Relaxed surfaces of RbCsHf4Zr4N10 (Pmma)

Miller indices refer to the conventional cell with roughly a = 30.2 Å, b = 3.2 Å, c = 5.6 Å. A slab's termination, or an adsorbate's site, needn't be the most stable one. Unless it was free, the lattice is the bulk crystal's, which may come from another functional.

A (301) slab (10 Cs, 40 Hf, 100 N, 10 Rb and 40 Zr atoms), relaxed in r2SCAN+rVV10 with the first 44 atoms held:
200
Lattice="3.2571 0 0 0 34.3551 0 0 0 40.6501" pbc="T T F"
Hf 1.629 4.939 17.47
Zr 1.629 15.926 17.745
Zr 0 2.091 18
Hf 0 13.084 18.278
N 1.629 6.702 18.626
N 1.629 18.062 18.696
N 1.629 29.407 18.738
Zr 0 19.737 18.828
N 0 4.156 18.989
N 1.629 21.341 19.001
Cs 1.629 9.701 19.099
Hf 0 23.044 19.121
Rb 0 26.879 19.099
Hf 0 30.714 19.078
N 0 15.247 19.21
N 1.629 32.417 19.198
Zr 0 34.021 19.371
N 1.629 1.341 19.503
N 1.629 24.351 19.461
N 1.629 12.701 19.573
Hf 0 6.319 19.921
Zr 0 17.312 20.199
Zr 1.629 3.477 20.454
Hf 1.629 14.464 20.729
N 0 8.079 21.089
N 0 19.448 21.148
N 0 30.807 21.189
Zr 1.629 21.122 21.28
N 1.629 5.543 21.442
N 0 22.727 21.454
Hf 1.629 32.097 21.537
Rb 0 11.087 21.552
Hf 1.629 24.432 21.567
Cs 1.629 28.265 21.552
N 0 33.803 21.65
N 1.629 16.632 21.662
Zr 1.629 1.053 21.823
N 0 25.723 21.915
N 0 2.727 21.956
N 0 14.095 22.014
Hf 1.629 7.711 22.375
Zr 1.629 18.698 22.65
Zr 0 4.863 22.905
Hf 0 15.856 23.183
Cs 1.629 0.038 6.57
Hf 0 8.152 8.419
Rb 0 21.416 8.425
Zr 0 31.171 8.4
N 1.629 1.436 8.895
N 1.629 24.021 8.865
Rb 0 4.256 9.213
N 1.629 12.903 9.22
Zr 0 14.446 9.238
N 1.629 16.019 9.206
Hf 0 25.185 9.241
N 1.629 7.419 9.342
N 0 32.95 9.337
N 0 9.817 9.468
Hf 0 17.575 9.536
N 1.629 27.025 9.452
N 1.629 18.95 9.623
Zr 0 28.456 9.66
N 1.629 30.212 9.706
Hf 0 0.888 9.957
Zr 0 11.799 10.174
Zr 1.629 32.417 10.706
Hf 1.629 9.06 10.91
N 0 2.519 11.33
N 0 25.258 11.328
N 0 14.05 11.407
Cs 1.629 22.635 11.412
Zr 1.629 15.72 11.549
N 0 17.372 11.634
Hf 1.629 26.533 11.714
N 1.629 -0.001 11.751
N 1.629 11.164 11.77
Hf 1.629 19.053 11.752
N 0 28.277 11.808
Zr 1.629 29.923 12.007
N 0 8.665 12.137
N 0 20.283 12.156
N 0 31.598 12.198
Hf 1.629 2.196 12.517
Zr 1.629 13.217 12.815
Zr 0 33.725 13.144
Hf 0 10.355 13.367
Cs 1.629 6.596 13.587
N 1.629 3.816 13.815
N 1.629 15.314 13.834
N 1.629 26.655 13.807
Zr 0 17.03 13.891
Rb 0 24.032 14.044
N 1.629 18.633 14.116
N 0 1.335 14.168
Hf 0 20.338 14.236
Hf 0 27.97 14.152
N 0 12.517 14.253
N 1.629 29.65 14.306
Zr 0 31.248 14.459
N 1.629 9.971 14.617
N 1.629 21.629 14.58
N 1.629 32.941 14.623
Hf 0 3.511 15.032
Zr 0 14.583 15.309
Zr 1.629 0.696 15.596
Hf 1.629 11.718 15.825
N 0 5.283 16.187
N 0 16.704 16.23
N 0 28.036 16.271
Rb 0 8.191 16.412
Zr 1.629 18.37 16.384
N 1.629 2.746 16.597
N 0 19.966 16.555
Cs 1.629 25.472 16.573
Hf 1.629 29.32 16.627
N 1.629 13.848 16.749
Hf 1.629 21.682 16.676
N 0 31.034 16.75
Zr 1.629 32.629 16.93
N 0 22.96 17.02
N 0 11.327 17.083
N 0 34.308 17.076
N 1.629 9.473 23.549
N 1.629 20.83 23.58
N 1.629 32.167 23.638
Zr 0 22.512 23.726
N 0 6.936 23.903
N 1.629 24.112 23.903
Hf 0 25.819 24.027
Hf 0 33.467 23.967
N 1.629 0.826 24.095
N 0 18.039 24.068
Rb 0 29.672 24.075
Cs 1.629 12.589 24.242
Zr 0 2.419 24.265
N 1.629 4.082 24.422
N 1.629 27.123 24.371
N 1.629 15.514 24.464
Hf 0 9.062 24.819
Zr 0 20.082 25.059
Zr 1.629 6.2 25.343
Hf 1.629 17.254 25.645
N 0 10.783 26.045
N 0 22.202 26.028
N 0 33.552 26.057
Zr 1.629 23.897 26.191
N 0 25.497 26.339
Hf 1.629 0.461 26.426
N 1.629 8.265 26.387
N 0 2.154 26.55
N 1.629 19.444 26.486
Hf 1.629 27.184 26.478
Cs 1.629 31.123 26.591
Zr 1.629 3.752 26.764
N 0 5.473 26.815
N 0 28.482 26.829
N 0 16.938 26.866
Rb 0 14.216 27.095
Hf 1.629 10.437 27.289
Zr 1.629 21.42 27.511
Zr 0 7.569 27.825
Hf 0 18.587 28.142
N 1.629 0.457 28.525
N 1.629 12.181 28.472
N 1.629 23.556 28.45
Zr 0 25.237 28.639
N 1.629 26.884 28.836
Hf 0 1.706 28.921
N 0 9.647 28.867
N 0 20.806 28.9
Hf 0 28.615 28.922
N 1.629 3.407 29.013
Zr 0 5.071 29.096
N 1.629 6.74 29.233
N 1.629 18.289 29.33
N 1.629 29.907 29.296
Rb 0 32.52 29.25
Hf 0 11.772 29.714
Zr 0 22.746 29.945
Zr 1.629 9.01 30.452
Hf 1.629 19.926 30.701
N 0 24.959 30.939
N 0 1.868 31.032
Zr 1.629 26.715 30.985
Hf 1.629 3.235 31.109
N 1.629 10.985 31.139
N 0 28.151 31.183
N 0 13.355 31.32
N 1.629 22.226 31.317
N 0 4.792 31.439
Zr 1.629 6.363 31.399
N 0 7.906 31.412
Hf 1.629 29.994 31.365
Cs 1.629 16.518 31.581
N 0 31.159 31.74
N 0 19.385 31.759
Hf 1.629 12.613 32.234
Zr 1.629 24.01 32.247
Cs 1.629 33.739 32.403
Rb 0 20.937 33.907

A (201) slab (4 Cs, 16 Hf, 40 N, 4 Rb and 16 Zr atoms), relaxed in r2SCAN+rVV10 with the first 30 atoms held:
80
Lattice="3.2571 0 0 0 31.9618 0 0 0 27.7926" pbc="T T F"
Hf 1.629 17.157 12.005
Zr 1.629 11.324 12.195
Hf 0 8.434 12.285
N 0 18.379 12.547
Cs 1.629 4.966 12.578
Cs 1.629 20.947 12.578
N 0 23.514 12.61
Hf 0 1.497 12.871
Zr 1.629 30.569 12.961
Hf 1.629 24.736 13.151
N 1.629 7.857 13.506
N 0 10.428 13.538
N 1.629 13.289 13.462
N 0 26.404 13.525
Zr 0 14.924 13.85
Zr 1.629 27.964 13.943
N 1.629 0.497 14.254
N 0 3.057 14.296
N 1.629 16.483 14.267
N 0 29.597 14.33
Hf 0 18.147 14.647
Zr 0 12.317 14.832
Hf 1.629 9.421 14.919
Rb 0 5.959 15.214
N 1.629 19.386 15.183
Rb 0 21.94 15.214
N 1.629 24.493 15.245
Hf 1.629 2.496 15.509
Zr 0 31.563 15.596
Hf 0 25.733 15.782
Rb 0 3.98 7.686
N 1.629 11.55 8.517
Zr 0 13.053 8.754
N 0 1.803 8.991
N 1.629 14.583 9.035
Zr 0 10.413 9.412
Rb 0 20.029 9.41
N 1.629 30.854 9.418
Hf 0 16.113 9.562
Hf 1.629 7.635 9.745
Hf 1.629 1.051 9.839
N 1.629 17.413 9.867
N 1.629 22.605 10.057
Zr 0 30.027 10.241
Hf 0 23.705 10.547
N 0 6.947 10.753
N 1.629 9.442 10.891
N 0 12.334 10.867
N 1.629 25.578 10.998
Zr 1.629 13.977 11.312
Zr 0 26.952 11.4
N 0 15.556 11.586
N 1.629 28.618 11.739
N 1.629 2.012 11.751
N 0 31.367 11.875
N 1.629 11.513 15.941
N 0 8.898 16.039
N 0 14.274 16.037
N 1.629 27.34 16.191
Zr 1.629 15.946 16.395
Zr 0 28.922 16.475
N 0 17.323 16.791
N 0 1.512 16.908
N 1.629 30.568 16.924
N 1.629 4.037 17.001
Hf 1.629 19.201 17.23
Zr 1.629 12.912 17.548
N 0 20.301 17.719
Hf 0 9.961 17.898
N 0 25.52 17.922
Hf 0 3.334 18.011
Hf 1.629 26.806 18.22
Zr 1.629 0.554 18.383
N 0 12.1 18.384
Cs 1.629 22.828 18.575
N 1.629 9.224 18.777
N 0 28.342 18.752
Zr 1.629 29.87 19.027
N 0 31.376 19.273
Cs 1.629 7.123 20.273
